Relaxed point defects in Pd3Mg (I4/mmm)

Each is one defect in a periodic cell, named by the atoms that it adds and removes. Nearby atoms may have rearranged, and its site needn't be the most stable one. Unless it was free, the lattice is the bulk crystal's, which may come from another functional.

One Pd vacancy (Mg12Pd35), relaxed in r2SCAN:
47
Lattice="-5.9441 -5.9441 -3.8821 5.9441 -5.9441 -3.8821 3.9627 -3.9627 7.7643" pbc="T T T"
Pd 0.002 -9.919 -5.816
Mg 0.006 -11.888 -3.856
Pd 1.994 -9.908 -3.874
Mg 0.003 -7.936 -3.89
Mg 4.001 -7.893 -3.882
Pd 2.011 -5.946 -3.878
Pd -1.995 -7.918 -1.956
Pd -0.001 -5.938 -1.958
Pd 1.996 -11.898 -1.924
Pd 0.008 -9.902 -1.941
Pd 3.97 -9.903 -1.937
Pd 1.998 -7.922 -1.946
Pd 5.94 -7.907 -1.945
Pd -3.985 -5.94 -1.948
Pd 3.984 -5.942 -1.938
Pd -1.992 -3.958 -1.945
Pd 1.988 -3.956 -1.941
Mg 2.025 -13.906 0.007
Pd 0.004 -11.891 -0.005
Pd 3.971 -11.906 0.009
Mg 1.976 -9.904 0.014
Mg 5.956 -9.897 0.006
Pd -0.004 -7.919 -0.013
Pd 3.967 -7.932 0.013
Mg -1.993 -5.954 -0.006
Mg 1.987 -5.946 -0.014
Pd 3.958 -3.96 0.005
Pd -0.008 -3.945 -0.009
Mg 1.938 -1.945 -0.007
Pd 1.974 -11.895 1.941
Pd 5.954 -11.893 1.945
Pd -0.022 -9.909 1.938
Pd 7.948 -9.911 1.948
Pd -1.978 -7.944 1.945
Pd 1.965 -7.929 1.946
Pd -0.007 -5.948 1.937
Pd 3.955 -5.949 1.941
Pd 1.966 -3.952 1.924
Pd 3.964 -9.912 1.958
Pd 5.958 -7.933 1.956
Pd 1.952 -9.905 3.878
Mg -0.038 -7.958 3.882
Mg 3.959 -7.915 3.89
Pd 1.969 -5.943 3.874
Mg 3.957 -3.963 3.856
Pd 1.981 -1.981 3.882
Pd 3.96 -5.932 5.816
